Relaxed structures: Ag2CdSiSe4

A uniaxial stress strained Ag2CdSiSe4 along [001]. Positive strain is tensile. Indices refer to the conventional cell of the ordered crystal (I-42m). The atoms and the rest of the lattice relaxed, so that the only stress is the imposed one.

Ag2CdSiSe4 (I-42m), relaxed in HSE06 (our DFT code):
{"group": "I-42m", "cell": {"a": 5.841, "c": 12.163}, "sites": [["Ag", "4d", 0, 0.5, 0.25], ["Cd", "2a", 0, 0, 0], ["Se", "8i", 0.2208, 0.2208, 0.6139], ["Si", "2b", 0, 0, 0.5]]}

Ag2CdSiSe4 (I-42m), relaxed in LDA (GPAW):
{"group": "I-42m", "cell": {"a": 5.742, "c": 11.7}, "sites": [["Ag", "4d", 0, 0.5, 0.25], ["Cd", "2a", 0, 0, 0], ["Se", "8i", 0.2247, 0.2247, 0.6183], ["Si", "2b", 0, 0, 0.5]]}

Ag2CdSiSe4 (I-42m), relaxed in rMS-RPBEl (VASP):
{"group": "I-42m", "cell": {"a": 5.889, "c": 12.114}, "sites": [["Ag", "4d", 0, 0.5, 0.25], ["Cd", "2a", 0, 0, 0], ["Se", "8i", 0.2205, 0.2205, 0.6157], ["Si", "2b", 0, 0, 0.5]]}

Ag2CdSiSe4 (I-42m), relaxed in B3LYP+SOC (our DFT code):
{"group": "I-42m", "cell": {"a": 5.939, "c": 12.395}, "sites": [["Ag", "4d", 0, 0.5, 0.25], ["Cd", "2a", 0, 0, 0], ["Se", "8i", 0.22, 0.22, 0.6129], ["Si", "2b", 0, 0, 0.5]]}

Ag2CdSiSe4 (I-42m), -1% uniaxial strain along [001], relaxed in HSE06 (our DFT code):
{"group": "I-42m", "cell": {"a": 5.864, "c": 12.041}, "sites": [["Ag", "4d", 0, 0.5, 0.25], ["Cd", "2a", 0, 0, 0], ["Se", "8i", 0.2207, 0.2207, 0.6142], ["Si", "2b", 0, 0, 0.5]]}

Ag2CdSiSe4 (I-42m), -1% uniaxial strain along [001], relaxed in PBEsol (our DFT code):
{"group": "I-42m", "cell": {"a": 5.829, "c": 11.731}, "sites": [["Ag", "4d", 0, 0.5, 0.25], ["Cd", "2a", 0, 0, 0], ["Se", "8i", 0.223, 0.223, 0.6178], ["Si", "2b", 0, 0, 0.5]]}

Ag2CdSiSe4 (I-42m), -1% uniaxial strain along [001], relaxed in r2SCAN (our DFT code):
{"group": "I-42m", "cell": {"a": 5.856, "c": 11.974}, "sites": [["Ag", "4d", 0, 0.5, 0.25], ["Cd", "2a", 0, 0, 0], ["Se", "8i", 0.2211, 0.2211, 0.6152], ["Si", "2b", 0, 0, 0.5]]}

Ag2CdSiSe4 (I-42m), -1% uniaxial strain along [001], relaxed in rMS-RPBEl (VASP):
{"group": "I-42m", "cell": {"a": 5.912, "c": 11.992}, "sites": [["Ag", "4d", 0, 0.5, 0.25], ["Cd", "2a", 0, 0, 0], ["Se", "8i", 0.2204, 0.2204, 0.6161], ["Si", "2b", 0, 0, 0.5]]}

Ag2CdSiSe4 (I-42m), -1% uniaxial strain along [001], relaxed in B3LYP+SOC (our DFT code):
{"group": "I-42m", "cell": {"a": 5.961, "c": 12.272}, "sites": [["Ag", "4d", 0, 0.5, 0.25], ["Cd", "2a", 0, 0, 0], ["Se", "8i", 0.2199, 0.2199, 0.6132], ["Si", "2b", 0, 0, 0.5]]}

Ag2CdSiSe4 (I-42m), -0.5% uniaxial strain along [001], relaxed in HSE06 (our DFT code):
{"group": "I-42m", "cell": {"a": 5.853, "c": 12.102}, "sites": [["Ag", "4d", 0, 0.5, 0.25], ["Cd", "2a", 0, 0, 0], ["Se", "8i", 0.2207, 0.2207, 0.6141], ["Si", "2b", 0, 0, 0.5]]}

Ag2CdSiSe4 (I-42m), -0.5% uniaxial strain along [001], relaxed in PBEsol (our DFT code):
{"group": "I-42m", "cell": {"a": 5.817, "c": 11.79}, "sites": [["Ag", "4d", 0, 0.5, 0.25], ["Cd", "2a", 0, 0, 0], ["Se", "8i", 0.223, 0.223, 0.6177], ["Si", "2b", 0, 0, 0.5]]}

Ag2CdSiSe4 (I-42m), -0.5% uniaxial strain along [001], relaxed in r2SCAN (our DFT code):
{"group": "I-42m", "cell": {"a": 5.844, "c": 12.035}, "sites": [["Ag", "4d", 0, 0.5, 0.25], ["Cd", "2a", 0, 0, 0], ["Se", "8i", 0.2211, 0.2211, 0.615], ["Si", "2b", 0, 0, 0.5]]}

Ag2CdSiSe4 (I-42m), -0.5% uniaxial strain along [001], relaxed in rMS-RPBEl (VASP):
{"group": "I-42m", "cell": {"a": 5.901, "c": 12.053}, "sites": [["Ag", "4d", 0, 0.5, 0.25], ["Cd", "2a", 0, 0, 0], ["Se", "8i", 0.2205, 0.2205, 0.6159], ["Si", "2b", 0, 0, 0.5]]}

Ag2CdSiSe4 (I-42m), -0.5% uniaxial strain along [001], relaxed in B3LYP+SOC (our DFT code):
{"group": "I-42m", "cell": {"a": 5.95, "c": 12.334}, "sites": [["Ag", "4d", 0, 0.5, 0.25], ["Cd", "2a", 0, 0, 0], ["Se", "8i", 0.22, 0.22, 0.613], ["Si", "2b", 0, 0, 0.5]]}

Ag2CdSiSe4 (I-42m), +0.5% uniaxial strain along [001], relaxed in HSE06 (our DFT code):
{"group": "I-42m", "cell": {"a": 5.83, "c": 12.223}, "sites": [["Ag", "4d", 0, 0.5, 0.25], ["Cd", "2a", 0, 0, 0], ["Se", "8i", 0.2208, 0.2208, 0.6138], ["Si", "2b", 0, 0, 0.5]]}

Ag2CdSiSe4 (I-42m), +0.5% uniaxial strain along [001], relaxed in PBEsol (our DFT code):
{"group": "I-42m", "cell": {"a": 5.793, "c": 11.908}, "sites": [["Ag", "4d", 0, 0.5, 0.25], ["Cd", "2a", 0, 0, 0], ["Se", "8i", 0.2231, 0.2231, 0.6174], ["Si", "2b", 0, 0, 0.5]]}

Ag2CdSiSe4 (I-42m), +0.5% uniaxial strain along [001], relaxed in r2SCAN (our DFT code):
{"group": "I-42m", "cell": {"a": 5.821, "c": 12.156}, "sites": [["Ag", "4d", 0, 0.5, 0.25], ["Cd", "2a", 0, 0, 0], ["Se", "8i", 0.2212, 0.2212, 0.6148], ["Si", "2b", 0, 0, 0.5]]}

Ag2CdSiSe4 (I-42m), +0.5% uniaxial strain along [001], relaxed in rMS-RPBEl (VASP):
{"group": "I-42m", "cell": {"a": 5.878, "c": 12.174}, "sites": [["Ag", "4d", 0, 0.5, 0.25], ["Cd", "2a", 0, 0, 0], ["Se", "8i", 0.2206, 0.2206, 0.6156], ["Si", "2b", 0, 0, 0.5]]}

Ag2CdSiSe4 (I-42m), +0.5% uniaxial strain along [001], relaxed in B3LYP+SOC (our DFT code):
{"group": "I-42m", "cell": {"a": 5.928, "c": 12.458}, "sites": [["Ag", "4d", 0, 0.5, 0.25], ["Cd", "2a", 0, 0, 0], ["Se", "8i", 0.2201, 0.2201, 0.6127], ["Si", "2b", 0, 0, 0.5]]}

Ag2CdSiSe4 (I-42m), +1% uniaxial strain along [001], relaxed in HSE06 (our DFT code):
{"group": "I-42m", "cell": {"a": 5.819, "c": 12.284}, "sites": [["Ag", "4d", 0, 0.5, 0.25], ["Cd", "2a", 0, 0, 0], ["Se", "8i", 0.2209, 0.2209, 0.6136], ["Si", "2b", 0, 0, 0.5]]}

Ag2CdSiSe4 (I-42m), +1% uniaxial strain along [001], relaxed in PBEsol (our DFT code):
{"group": "I-42m", "cell": {"a": 5.781, "c": 11.968}, "sites": [["Ag", "4d", 0, 0.5, 0.25], ["Cd", "2a", 0, 0, 0], ["Se", "8i", 0.2231, 0.2231, 0.6173], ["Si", "2b", 0, 0, 0.5]]}

Ag2CdSiSe4 (I-42m), +1% uniaxial strain along [001], relaxed in r2SCAN (our DFT code):
{"group": "I-42m", "cell": {"a": 5.809, "c": 12.216}, "sites": [["Ag", "4d", 0, 0.5, 0.25], ["Cd", "2a", 0, 0, 0], ["Se", "8i", 0.2213, 0.2213, 0.6146], ["Si", "2b", 0, 0, 0.5]]}

Ag2CdSiSe4 (I-42m), +1% uniaxial strain along [001], relaxed in LDA (GPAW):
{"group": "I-42m", "cell": {"a": 5.717, "c": 11.818}, "sites": [["Ag", "4d", 0, 0.5, 0.25], ["Cd", "2a", 0, 0, 0], ["Se", "8i", 0.2248, 0.2248, 0.6181], ["Si", "2b", 0, 0, 0.5]]}

Ag2CdSiSe4 (I-42m), +1% uniaxial strain along [001], relaxed in rMS-RPBEl (VASP):
{"group": "I-42m", "cell": {"a": 5.867, "c": 12.235}, "sites": [["Ag", "4d", 0, 0.5, 0.25], ["Cd", "2a", 0, 0, 0], ["Se", "8i", 0.2206, 0.2206, 0.6154], ["Si", "2b", 0, 0, 0.5]]}

Ag2CdSiSe4 (I-42m), +1% uniaxial strain along [001], relaxed in B3LYP+SOC (our DFT code):
{"group": "I-42m", "cell": {"a": 5.917, "c": 12.52}, "sites": [["Ag", "4d", 0, 0.5, 0.25], ["Cd", "2a", 0, 0, 0], ["Se", "8i", 0.2201, 0.2201, 0.6125], ["Si", "2b", 0, 0, 0.5]]}

Ag2CdSiSe4 (I-42m), +1% uniaxial strain along [001], other dimensions held, relaxed in HSE06 (our DFT code):
{"group": "I-42m", "cell": {"a": 5.842, "c": 12.284}, "sites": [["Ag", "4d", 0, 0.5, 0.25], ["Cd", "2a", 0, 0, 0], ["Se", "8i", 0.2206, 0.2206, 0.6135], ["Si", "2b", 0, 0, 0.5]]}

Ag2CdSiSe4 (I-42m), +1% uniaxial strain along [001], other dimensions held, relaxed in PBEsol (our DFT code):
{"group": "I-42m", "cell": {"a": 5.805, "c": 11.968}, "sites": [["Ag", "4d", 0, 0.5, 0.25], ["Cd", "2a", 0, 0, 0], ["Se", "8i", 0.2229, 0.2229, 0.6172], ["Si", "2b", 0, 0, 0.5]]}

Ag2CdSiSe4 (I-42m), +1% uniaxial strain along [001], other dimensions held, relaxed in r2SCAN (our DFT code):
{"group": "I-42m", "cell": {"a": 5.833, "c": 12.216}, "sites": [["Ag", "4d", 0, 0.5, 0.25], ["Cd", "2a", 0, 0, 0], ["Se", "8i", 0.221, 0.221, 0.6145], ["Si", "2b", 0, 0, 0.5]]}

Ag2CdSiSe4 (I-42m), +1% uniaxial strain along [001], other dimensions held, relaxed in rMS-RPBEl (VASP):
{"group": "I-42m", "cell": {"a": 5.889, "c": 12.235}, "sites": [["Ag", "4d", 0, 0.5, 0.25], ["Cd", "2a", 0, 0, 0], ["Se", "8i", 0.2204, 0.2204, 0.6153], ["Si", "2b", 0, 0, 0.5]]}

Ag2CdSiSe4 (I-42m), +1% uniaxial strain along [001], other dimensions held, relaxed in B3LYP+SOC (our DFT code):
{"group": "I-42m", "cell": {"a": 5.938, "c": 12.52}, "sites": [["Ag", "4d", 0, 0.5, 0.25], ["Cd", "2a", 0, 0, 0], ["Se", "8i", 0.2199, 0.2199, 0.6124], ["Si", "2b", 0, 0, 0.5]]}
